Relaxed structures from a DFT study of the aqueous cleavage of the Si-N bond of Si(OH)3-NHSiH3 (a cluster model of silicon nitride) by OH⁻; 3 further explicit waters

They can include metastable forms and fragments. Learned potentials proposed many of the starting structures.

The reactants' complex (14 H, 1 N, 7 O and 2 Si atoms, charge -1, singlet), relaxed in B3LYP-D4 in a continuum of water:
24
pbc="F F F"
O -0.083 1.125 0.081
Si 1 0.198 -0.64
O 1.175 0.479 -2.265
O 2.561 0.435 -0.127
N 0.537 -1.455 -0.373
Si -0.804 -2.024 0.546
O -1.319 0.552 -3.481
O -2.394 1.303 -1.092
O 0.117 1.319 2.665
O 2.627 0.258 2.642
H -0.519 0.691 3.038
H 0.331 0.492 -2.775
H 2.681 0.341 0.847
H 1.128 -2.178 -0.784
H -2.114 -1.555 0.019
H -0.796 -3.51 0.502
H -0.753 -1.607 1.974
H -1.409 1.284 -4.11
H -1.804 0.85 -2.666
H -1.509 1.231 -0.595
H -0.003 1.247 1.657
H 1.706 0.613 2.757
H 2.577 -0.666 2.927
H -2.933 0.577 -0.746

The products' complex (14 H, 1 N, 7 O and 2 Si atoms, charge -1, singlet), relaxed in B3LYP-D4 in a continuum of water:
24
pbc="F F F"
O -0.054 -2.184 -0.935
Si 0.001 -0.703 -1.67
O 1.544 -0.156 -1.394
O -0.161 -1.024 -3.299
N -0.335 -1.779 1.82
Si 0.834 -0.655 2.448
O 1.855 2.588 -1.519
O -0.552 2.655 -0.274
O -2.747 -0.222 0.789
O -1.133 0.313 -1.221
H -0.097 -2.127 0.059
H 1.699 0.815 -1.472
H 0.527 -1.577 -3.697
H -0.397 -2.684 2.291
H 0.691 -0.367 3.903
H 0.677 0.616 1.704
H 2.194 -1.209 2.232
H 2.562 2.896 -0.934
H -0.424 2.532 0.679
H 1.012 2.737 -1.013
H -3.482 -0.746 0.44
H -2.148 -0.051 -0.004
H -0.787 1.73 -0.627
H -1.281 -1.397 1.694

An intermediate (14 H, 1 N, 7 O and 2 Si atoms, charge -1, singlet), relaxed in B3LYP-D4 in a continuum of water:
24
pbc="F F F"
O -0.471 -0.149 1.53
Si -0.751 -0.678 -0.068
O -2.075 -1.716 -0.328
O 0.362 -2.052 0.203
N 0.261 -0.116 -1.371
Si 0.008 1.318 -2.283
O -2.145 2.36 1.703
O 2.202 0.454 2.006
O -1.854 0.719 -0.346
O 3 -1.592 0.212
H -0.988 0.632 1.79
H -1.814 -2.648 -0.337
H 0.185 -2.524 1.029
H 1.104 -0.644 -1.584
H 0.051 2.581 -1.498
H -1.243 1.338 -3.088
H 1.134 1.397 -3.262
H -1.538 3.103 1.569
H 2.633 -0.213 1.431
H 1.243 0.268 1.876
H -2.112 1.843 0.85
H -2.643 0.489 -0.854
H 3.426 -2.356 0.627
H 2.025 -1.816 0.192

An intermediate (14 H, 1 N, 7 O and 2 Si atoms, charge -1, singlet), relaxed in B3LYP-D4 in a continuum of water:
24
pbc="F F F"
O -0.913 1.81 -0.617
Si -0.156 1.573 0.834
O 1.298 2.315 1.224
O -0.648 0.215 1.713
N 1.111 0.207 -0.112
Si 1.807 -1.109 0.87
O -1.069 2.74 1.723
O 0.567 -2.511 -2.395
O -2.133 -1.484 -0.1
O -0.875 -0.315 -2.146
H -0.904 1.038 -1.274
H 1.168 3.122 1.744
H -1.233 0.436 2.452
H 1.855 0.778 -0.526
H 3.016 -1.621 0.178
H 2.204 -0.578 2.189
H 0.818 -2.196 0.991
H -2.009 2.753 1.5
H -0.002 -1.679 -2.32
H 0.23 -3.098 -1.703
H -1.737 -1.08 -0.926
H -1.681 -0.998 0.617
H 0.59 -0.172 -0.92
H -1.305 -0.147 -2.997
